Relaxed point defects in Ba2LuInSe5 (Cmc21)

Each is one defect in a periodic cell, named by the atoms that it adds and removes. Nearby atoms may have rearranged, and its site needn't be the most stable one. Unless it was free, the lattice is the bulk crystal's, which may come from another functional.

One interstitial Ag atom (AgBa8In4Lu4Se20), relaxed in r2SCAN+rVV10 with the lattice free:
37
Lattice="8.6069 0.0008 -0.0007 2.1527 9.4922 0.1071 15.0619 9.6439 13.3614" pbc="T T T"
Ba 4.296 2.237 0.074
Ba 8.622 2.232 0.071
Se 4.306 5.519 0.378
Se 8.61 5.499 0.36
Se 6.502 8.462 1.771
Se 10.719 8.46 1.766
Lu 6.467 5.485 2.171
Lu 10.752 5.486 2.174
Se 6.462 2.789 2.449
Se 10.762 2.793 2.458
In 12.912 8.413 3.169
In 8.613 8.506 3.274
Se 8.607 5.89 4.107
Se 12.912 5.877 4.124
Ba 15.083 12.034 5.047
Ba 10.753 12.036 5.059
Se 12.917 9.591 5.46
Se 8.62 9.555 5.586
Ba 10.694 7.123 6.495
Ba 15.13 7.161 6.502
Se 17.225 13.506 7.131
Se 12.911 13.467 7.155
Ag 12.881 9.11 8.021
Se 10.735 10.698 8.55
Se 15.086 10.668 8.552
Lu 15.088 13.551 8.934
Se 17.216 6.838 9.029
Lu 19.355 13.636 8.972
Se 12.911 6.76 9.054
In 17.219 10.652 10.04
In 12.904 10.862 10.142
Se 17.213 13.239 10.9
Se 21.537 13.347 10.931
Ba 17.224 16.642 11.679
Ba 21.513 16.686 11.684
Se 17.209 9.548 12.308
Se 21.522 9.581 12.309
